Relaxed structures from a DFT study of these cases:
- the reaction CH3O3S* + H2 → MeSO3H + H* at a full inhibitor layer of methanesulfonic acid (bound by MeSO3H + NH2* → CH3SO3* + NH3; 3.4 per nm²) on amorphous Si3N4 with 4.3 NH2 and 4.3 NH per nm²
- H2 adsorbed on a full inhibitor layer of methanesulfonic acid (bound by MeSO3H + NH2* → CH3SO3* + NH3; 3.4 per nm²) on amorphous Si3N4 with 4.3 NH2 and 4.3 NH per nm²

They can include metastable forms and reference structures, such as a clean host or a free molecule. Learned potentials proposed many of the starting structures, and made any amorphous part.

A slab (C4H32N42O12S4Si31), relaxed in r2SCAN+rVV10 with the first 39 atoms held:
125
Lattice="10.7284 0 0 0.5929 10.8538 0 0 0 27.5" pbc="T T F"
H 2.188 4.547 6
H 5.754 2.33 6.18
H 10.494 4.261 6.169
H 3.997 7.335 6.398
H 6.981 8.052 6.417
H 3.483 2.948 6.589
H 6.258 10.457 6.727
H 5.228 4.859 6.786
Si 1.007 4.577 6.898
H 1.956 8.568 7.009
H 10.335 1.802 7.178
N 3.734 6.919 7.282
Si 5.192 1.868 7.478
N 3.711 2.662 7.536
N 8.811 6.255 7.483
H 2.967 10.382 7.474
N 5.474 0.144 7.553
H 8.732 0.884 7.605
H 11.187 8.916 7.608
N 0.959 6.191 7.706
Si 7.428 7.49 7.714
N 8.138 0.096 7.828
Si 4.791 5.75 7.882
Si 2.231 7.385 7.867
N 10.335 8.554 8.019
N 1.193 3.546 8.275
Si 10.277 6.88 8.401
N 3.258 10.443 8.433
Si 10.619 2.415 8.501
N 6.178 6.616 8.522
Si 6.697 0.455 8.707
N 6.376 2.136 8.839
Si 2.889 3.427 8.774
Si 9.291 9.658 8.783
Si 8.696 4.95 8.914
N 7.897 8.588 8.904
N 9.094 3.269 8.985
N 3.942 4.813 9.137
N 2.371 7.853 9.543
Si 2.261 0.796 9.614
N 0.539 1.14 9.558
Si 3.482 9.261 9.637
Si 7.495 3.036 9.831
N 9.801 5.955 9.785
N 7.27 4.743 9.88
N 3.077 2.267 9.999
N 4.98 8.642 10.032
Si 6.638 8.921 10.04
Si 6.423 6.2 10.213
N 9.641 10.513 10.312
N 7.107 10.533 10.354
Si 3.939 5.084 10.829
N 3.417 10.563 10.807
Si 10.519 0.262 10.889
Si 1.966 7.065 11.101
N 7.045 7.589 11.087
N 5.013 6.287 11.232
N 2.311 5.334 11.29
N 7.764 2.479 11.454
Si 10.03 5.751 11.451
Si 8.43 10.309 11.521
Si 3.663 2.45 11.619
N 4.66 3.789 11.64
Si 4.694 7.934 11.64
N 0.962 9.685 11.606
N 11.109 7.052 11.731
N 10.525 4.118 11.832
N 3.029 7.989 12.134
N 4.745 1.249 12.178
N 10.476 1.362 12.257
Si 9.418 2.781 12.311
Si 1.444 4.234 12.33
Si 4.371 10.696 12.257
Si 10.652 8.563 12.426
N 8.974 8.845 12.367
Si 6.445 1.723 12.46
N 8.713 6.01 12.505
Si 7.942 7.497 12.502
N 2.216 2.7 12.572
H 4.903 4.103 12.577
N 5.259 9.268 12.619
Si 2.131 9.348 12.84
N 7.337 0.345 12.879
Si 1.273 1.378 13.178
H 8.594 5.348 13.269
N 2.924 10.829 13.308
H 5.502 9.124 13.591
H 7.653 0.116 13.811
O 6.259 2.746 13.788
N 9.016 3.253 13.903
O 1.335 4.93 13.886
O 7.014 7.566 13.905
N 0.869 8.769 13.867
O 3.76 5.177 14.201
H 9.772 3.688 14.419
H 8.545 2.597 14.513
H 1.036 8.014 14.524
O 0.873 1.825 14.739
S 2.494 5.367 14.861
H 9.082 9.015 15.214
O 9.633 0.449 15.31
O 4.428 2.018 15.277
S 5.83 2.326 15.252
O 2.175 6.671 15.363
S 7.43 7.338 15.422
O 8.407 6.286 15.479
H 5.509 4.611 15.65
O 6.748 1.317 15.708
H 7.49 9.681 15.722
H 2.622 3.24 15.828
C 8.202 8.864 15.838
S 10.727 1.172 15.885
H 1.937 10.112 15.875
H 7.197 4.096 15.954
C 6.146 3.84 16.079
O 6.203 7.201 16.142
C 2.326 4.224 16.18
H 1.295 4.235 16.526
C 1.142 0.042 16.602
O 10.458 2.236 16.805
H 2.049 0.584 16.863
H 8.498 8.779 16.883
H 2.998 4.575 16.962
H 5.912 3.673 17.129
H 1.254 10.487 17.489

A slab (C4H34N42O12S4Si31), relaxed in r2SCAN+rVV10 with the first 39 atoms held:
127
Lattice="10.7284 0 0 0.5929 10.8538 0 0 0 27.5" pbc="T T F"
H 2.188 4.547 6
H 5.754 2.33 6.18
H 10.494 4.261 6.169
H 3.997 7.335 6.398
H 6.981 8.052 6.417
H 3.483 2.948 6.589
H 6.258 10.457 6.727
H 5.228 4.859 6.786
Si 1.007 4.577 6.898
H 1.956 8.568 7.009
H 10.335 1.802 7.178
N 3.734 6.919 7.282
Si 5.192 1.868 7.478
N 3.711 2.662 7.536
N 8.811 6.255 7.483
H 2.967 10.382 7.474
N 5.474 0.144 7.553
H 8.732 0.884 7.605
H 11.187 8.916 7.608
N 0.959 6.191 7.706
Si 7.428 7.49 7.714
N 8.138 0.096 7.828
Si 4.791 5.75 7.882
Si 2.231 7.385 7.867
N 10.335 8.554 8.019
N 1.193 3.546 8.275
Si 10.277 6.88 8.401
N 3.258 10.443 8.433
Si 10.619 2.415 8.501
N 6.178 6.616 8.522
Si 6.697 0.455 8.707
N 6.376 2.136 8.839
Si 2.889 3.427 8.774
Si 9.291 9.658 8.783
Si 8.696 4.95 8.914
N 7.897 8.588 8.904
N 9.094 3.269 8.985
N 3.942 4.813 9.137
N 2.371 7.853 9.543
Si 2.26 0.796 9.614
N 0.539 1.139 9.558
Si 3.482 9.261 9.637
Si 7.495 3.036 9.831
N 9.801 5.955 9.785
N 7.27 4.743 9.88
N 3.077 2.267 9.999
N 4.98 8.641 10.031
Si 6.638 8.921 10.04
Si 6.423 6.2 10.213
N 9.64 10.513 10.313
N 7.107 10.534 10.354
Si 3.939 5.085 10.829
N 3.417 10.563 10.807
Si 10.518 0.262 10.889
Si 1.965 7.065 11.101
N 7.045 7.589 11.087
N 5.013 6.287 11.232
N 2.311 5.334 11.29
N 7.764 2.48 11.454
Si 10.03 5.752 11.45
Si 8.43 10.309 11.522
Si 3.662 2.449 11.619
N 4.659 3.789 11.639
Si 4.694 7.934 11.64
N 0.962 9.685 11.607
N 11.11 7.052 11.732
N 10.525 4.118 11.83
N 3.029 7.989 12.134
N 4.745 1.25 12.179
N 10.476 1.362 12.257
Si 9.418 2.782 12.31
Si 1.444 4.233 12.328
Si 4.371 10.697 12.258
Si 10.652 8.563 12.427
N 8.974 8.845 12.369
Si 6.445 1.723 12.46
N 8.713 6.009 12.504
Si 7.942 7.496 12.503
N 2.215 2.699 12.573
H 4.902 4.102 12.576
N 5.259 9.268 12.618
Si 2.131 9.348 12.84
N 7.333 0.344 12.88
Si 1.272 1.377 13.178
H 8.594 5.347 13.267
N 2.925 10.829 13.309
H 5.509 9.125 13.588
H 7.66 0.124 13.811
O 6.261 2.75 13.786
N 9.018 3.256 13.903
O 1.335 4.929 13.885
O 7.012 7.562 13.905
N 0.869 8.768 13.868
O 3.761 5.167 14.2
H 9.775 3.69 14.417
H 8.548 2.599 14.513
H 1.039 8.011 14.521
O 0.871 1.82 14.741
S 2.496 5.364 14.859
H 9.051 9.063 15.219
O 9.62 0.452 15.293
O 4.433 2.031 15.282
S 5.835 2.337 15.253
O 2.183 6.672 15.355
S 7.435 7.352 15.423
O 8.44 6.327 15.484
H 5.523 4.626 15.638
O 6.753 1.329 15.71
H 7.436 9.699 15.692
H 2.613 3.242 15.838
C 8.164 8.901 15.831
S 10.713 1.169 15.878
H 7.208 4.106 15.948
H 1.902 10.095 15.877
C 6.156 3.854 16.071
O 6.213 7.186 16.144
C 2.321 4.229 16.184
H 1.288 4.247 16.527
C 1.114 0.029 16.602
O 10.442 2.232 16.798
H 2.026 0.561 16.867
H 8.446 8.837 16.881
H 2.993 4.582 16.965
H 5.92 3.695 17.122
H 10.857 7.375 17.241
H 1.216 10.479 17.486
H 10.847 7.686 17.916

A slab (C4H34N42O12S4Si31), relaxed in r2SCAN+rVV10 with the first 39 atoms held:
127
Lattice="10.7284 0 0 0.5929 10.8538 0 0 0 27.5" pbc="T T F"
H 2.188 4.547 6
H 5.754 2.33 6.18
H 10.494 4.261 6.169
H 3.997 7.335 6.398
H 6.981 8.052 6.417
H 3.483 2.948 6.589
H 6.258 10.457 6.727
H 5.228 4.859 6.786
Si 1.007 4.577 6.898
H 1.956 8.568 7.009
H 10.335 1.802 7.178
N 3.734 6.919 7.282
Si 5.192 1.868 7.478
N 3.711 2.662 7.536
N 8.811 6.255 7.483
H 2.967 10.382 7.474
N 5.474 0.144 7.553
H 8.732 0.884 7.605
H 11.187 8.916 7.608
N 0.959 6.191 7.706
Si 7.428 7.49 7.714
N 8.138 0.096 7.828
Si 4.791 5.75 7.882
Si 2.231 7.385 7.867
N 10.335 8.554 8.019
N 1.193 3.546 8.275
Si 10.277 6.88 8.401
N 3.258 10.443 8.433
Si 10.619 2.415 8.501
N 6.178 6.616 8.522
Si 6.697 0.455 8.707
N 6.376 2.136 8.839
Si 2.889 3.427 8.774
Si 9.291 9.658 8.783
Si 8.696 4.95 8.914
N 7.897 8.588 8.904
N 9.094 3.269 8.985
N 3.942 4.813 9.137
N 2.371 7.853 9.543
Si 2.26 0.796 9.614
N 0.538 1.139 9.558
Si 3.481 9.261 9.638
Si 7.494 3.036 9.832
N 9.801 5.954 9.786
N 7.27 4.743 9.88
N 3.077 2.267 9.998
N 4.98 8.644 10.034
Si 6.638 8.921 10.04
Si 6.423 6.2 10.213
N 9.641 10.512 10.313
N 7.107 10.533 10.354
Si 3.939 5.084 10.829
N 3.414 10.563 10.807
Si 10.519 0.262 10.89
Si 1.965 7.065 11.1
N 7.047 7.588 11.084
N 5.012 6.288 11.232
N 2.312 5.334 11.289
N 7.763 2.48 11.455
Si 10.031 5.752 11.452
Si 8.43 10.31 11.521
Si 3.663 2.449 11.617
N 4.662 3.788 11.637
Si 4.692 7.935 11.64
N 0.96 9.684 11.608
N 11.109 7.053 11.732
N 10.526 4.12 11.837
N 3.027 7.989 12.135
N 4.745 1.248 12.177
N 10.477 1.362 12.258
Si 9.418 2.78 12.313
Si 1.447 4.235 12.331
Si 4.369 10.696 12.257
Si 10.65 8.563 12.428
N 8.971 8.845 12.371
Si 6.445 1.722 12.462
N 8.716 6.012 12.51
Si 7.94 7.496 12.502
N 2.216 2.7 12.571
H 4.9 4.101 12.575
N 5.258 9.267 12.622
Si 2.129 9.347 12.842
N 7.341 0.348 12.879
Si 1.274 1.379 13.179
H 8.588 5.344 13.267
N 2.924 10.828 13.309
H 5.469 9.118 13.6
H 7.634 0.101 13.813
O 6.254 2.74 13.795
N 9.013 3.252 13.904
O 1.354 4.94 13.885
O 7.001 7.56 13.897
N 0.866 8.768 13.87
O 3.788 5.126 14.186
H 9.768 3.683 14.423
H 8.539 2.594 14.509
H 1.034 8.014 14.526
O 0.874 1.829 14.74
S 2.53 5.368 14.845
H 9.064 8.985 15.24
O 9.632 0.46 15.322
O 4.404 2.023 15.267
S 5.81 2.308 15.252
O 2.257 6.693 15.316
S 7.388 7.327 15.419
O 8.348 6.261 15.493
O 6.71 1.279 15.699
H 5.523 4.593 15.676
H 7.47 9.667 15.721
C 8.171 8.843 15.849
S 10.731 1.18 15.89
H 2.593 3.259 15.856
H 1.932 10.114 15.874
H 7.2 4.048 15.986
C 6.145 3.806 16.1
O 6.147 7.206 16.118
C 2.33 4.259 16.189
H 1.301 4.311 16.536
C 1.146 0.046 16.601
O 10.47 2.246 16.81
H 2.058 0.584 16.854
H 8.448 8.755 16.899
H 3.015 4.604 16.963
H 5.9 3.629 17.146
H 10.346 6.662 17.192
H 11.026 6.944 17.299
H 1.262 10.494 17.492

A slab (C4H32N42O12S4Si31), relaxed in r2SCAN+rVV10 with the first 39 atoms held:
125
Lattice="10.7284 0 0 0.5929 10.8538 0 0 0 27.5" pbc="T T F"
H 2.188 4.547 6
H 5.754 2.33 6.18
H 10.494 4.261 6.169
H 3.997 7.335 6.398
H 6.981 8.052 6.417
H 3.483 2.948 6.589
H 6.258 10.457 6.727
H 5.228 4.859 6.786
Si 1.007 4.577 6.898
H 1.956 8.568 7.009
H 10.335 1.802 7.178
N 3.734 6.919 7.282
Si 5.192 1.868 7.478
N 3.711 2.662 7.536
N 8.811 6.255 7.483
H 2.967 10.382 7.474
N 5.474 0.144 7.553
H 8.732 0.884 7.605
H 11.187 8.916 7.608
N 0.959 6.191 7.706
Si 7.428 7.49 7.714
N 8.138 0.096 7.828
Si 4.791 5.75 7.882
Si 2.231 7.385 7.867
N 10.335 8.554 8.019
N 1.193 3.546 8.275
Si 10.277 6.88 8.401
N 3.258 10.443 8.433
Si 10.619 2.415 8.501
N 6.178 6.616 8.522
Si 6.697 0.455 8.707
N 6.376 2.136 8.839
Si 2.889 3.427 8.774
Si 9.291 9.658 8.783
Si 8.696 4.95 8.914
N 7.897 8.588 8.904
N 9.094 3.269 8.985
N 3.942 4.813 9.137
N 2.371 7.853 9.543
Si 2.264 0.799 9.616
N 0.543 1.145 9.561
Si 3.477 9.262 9.638
Si 7.486 3.037 9.84
N 9.801 5.959 9.786
N 7.272 4.745 9.888
N 3.079 2.273 10.009
N 4.974 8.64 10.019
Si 6.629 8.924 10.027
Si 6.417 6.202 10.21
N 7.107 10.532 10.339
N 9.649 10.518 10.299
Si 3.94 5.084 10.832
N 3.416 10.566 10.809
Si 10.519 0.271 10.891
Si 1.973 7.075 11.105
N 7.024 7.596 11.083
N 5.009 6.289 11.23
N 2.317 5.344 11.293
N 7.741 2.482 11.475
Si 10.044 5.761 11.451
Si 8.44 10.292 11.492
Si 3.661 2.458 11.633
Si 4.71 7.94 11.638
N 0.959 9.694 11.609
N 4.657 3.797 11.667
N 0.39 7.063 11.736
N 10.54 4.123 11.816
N 3.039 8.004 12.134
N 4.74 1.256 12.196
N 10.466 1.379 12.255
Si 9.412 2.799 12.302
Si 1.449 4.249 12.333
N 8.968 8.825 12.334
Si 4.362 10.705 12.264
Si 10.648 8.571 12.435
Si 6.454 1.675 12.485
N 8.738 6.02 12.519
Si 7.939 7.486 12.485
N 2.212 2.711 12.59
H 4.871 4.121 12.61
N 5.258 9.287 12.607
Si 2.13 9.358 12.843
N 7.391 0.324 12.851
Si 1.256 1.39 13.18
H 8.52 5.262 13.17
N 2.914 10.846 13.312
H 5.679 9.217 13.521
N 8.978 3.379 13.84
O 6.943 7.519 13.843
H 8.088 10.77 13.768
O 1.345 4.981 13.878
N 0.862 8.797 13.87
O 6.283 2.528 13.951
O 3.776 5.148 14.243
H 8.25 2.964 14.394
H 9.705 3.765 14.425
H 0.994 8.065 14.558
O 0.806 1.825 14.737
S 2.504 5.399 14.862
O 5.763 0.442 15.184
S 5.627 1.876 15.243
O 9.429 0.624 15.276
O 2.248 6.734 15.329
S 7.286 7.092 15.331
O 4.312 2.41 15.416
O 7.197 5.663 15.427
H 4.988 7.406 15.692
O 8.497 7.741 15.73
H 1.626 10.081 15.832
S 10.584 1.24 15.856
H 2.32 3.292 15.871
H 5.95 8.904 16.003
C 5.896 7.823 16.129
C 2.213 4.315 16.21
H 7.683 2.065 16.359
H 6.741 3.604 16.363
C 6.7 2.521 16.475
C 0.883 0.007 16.576
H 1.211 4.509 16.584
O 10.391 2.316 16.786
H 1.822 0.47 16.874
H 2.966 4.549 16.96
H 5.969 7.559 17.183
H 6.266 2.241 17.434
H 0.935 10.469 17.435

A slab (C3H30N42O9S3Si31), relaxed in r2SCAN+rVV10 with the first 39 atoms held:
118
Lattice="10.7284 0 0 0.5929 10.8538 0 0 0 27.5" pbc="T T F"
H 2.188 4.547 6
H 5.754 2.33 6.18
H 10.494 4.261 6.169
H 3.997 7.335 6.398
H 6.981 8.052 6.417
H 3.483 2.948 6.589
H 6.258 10.457 6.727
H 5.228 4.859 6.786
Si 1.007 4.577 6.898
H 1.956 8.568 7.009
H 10.335 1.802 7.178
N 3.734 6.919 7.282
Si 5.192 1.868 7.478
N 3.711 2.662 7.536
N 8.811 6.255 7.483
H 2.967 10.382 7.474
N 5.474 0.144 7.553
H 8.732 0.884 7.605
H 11.187 8.916 7.608
N 0.959 6.191 7.706
Si 7.428 7.49 7.714
N 8.138 0.096 7.828
Si 4.791 5.75 7.882
Si 2.231 7.385 7.867
N 10.335 8.554 8.019
N 1.193 3.546 8.275
Si 10.277 6.88 8.401
N 3.258 10.443 8.433
Si 10.619 2.415 8.501
N 6.178 6.616 8.522
Si 6.697 0.455 8.707
N 6.376 2.136 8.839
Si 2.889 3.427 8.774
Si 9.291 9.658 8.783
Si 8.696 4.95 8.914
N 7.897 8.588 8.904
N 9.094 3.269 8.985
N 3.942 4.813 9.137
N 2.371 7.853 9.543
Si 2.261 0.793 9.614
N 0.54 1.142 9.559
Si 3.48 9.259 9.64
Si 7.492 3.037 9.832
N 9.793 5.966 9.789
N 7.274 4.748 9.89
N 3.076 2.267 10
N 4.977 8.631 10
Si 6.627 8.929 10.021
Si 6.418 6.207 10.216
N 9.64 10.523 10.304
N 7.103 10.536 10.351
Si 3.937 5.08 10.83
N 3.414 10.562 10.81
Si 10.518 0.264 10.887
Si 1.983 7.079 11.106
N 6.991 7.621 11.111
N 5.012 6.277 11.236
N 2.315 5.341 11.299
N 7.758 2.473 11.457
Si 10.028 5.772 11.456
Si 8.434 10.299 11.509
Si 3.652 2.445 11.621
N 4.653 3.781 11.643
Si 4.753 7.941 11.639
N 0.96 9.689 11.61
N 0.396 7.056 11.738
N 10.516 4.129 11.822
N 3.062 8.016 12.118
N 4.732 1.244 12.189
N 10.459 1.371 12.251
Si 9.41 2.79 12.294
Si 1.436 4.239 12.321
N 8.978 8.836 12.335
Si 4.349 10.694 12.278
Si 10.653 8.565 12.43
Si 6.432 1.706 12.454
N 8.722 6.037 12.53
Si 7.907 7.514 12.546
N 2.203 2.704 12.571
H 4.895 4.096 12.579
N 5.212 9.267 12.681
Si 2.135 9.348 12.841
N 7.28 0.295 12.878
Si 1.254 1.384 13.174
H 8.515 5.291 13.19
H 6.09 9.418 13.157
N 2.901 10.843 13.309
H 7.699 0.143 13.789
O 6.274 2.738 13.781
H 7.075 7.598 13.769
N 9.006 3.286 13.889
O 1.314 4.923 13.888
N 0.879 8.763 13.866
O 3.733 5.185 14.245
H 9.804 3.652 14.394
H 8.533 2.624 14.491
H 1.036 8.017 14.533
O 0.837 1.826 14.734
S 2.453 5.343 14.887
O 9.563 0.457 15.194
O 4.442 2.055 15.287
S 5.846 2.341 15.252
O 2.113 6.629 15.422
H 5.541 4.639 15.6
O 6.764 1.348 15.73
S 10.628 1.169 15.83
H 2.591 3.193 15.806
H 7.229 4.104 15.931
H 1.833 10.111 15.866
C 6.172 3.875 16.05
C 2.283 4.165 16.177
H 1.248 4.158 16.514
C 0.998 0.028 16.595
O 10.321 2.233 16.74
H 1.888 0.563 16.921
H 2.944 4.502 16.975
H 5.931 3.726 17.101
H 1.055 10.456 17.442
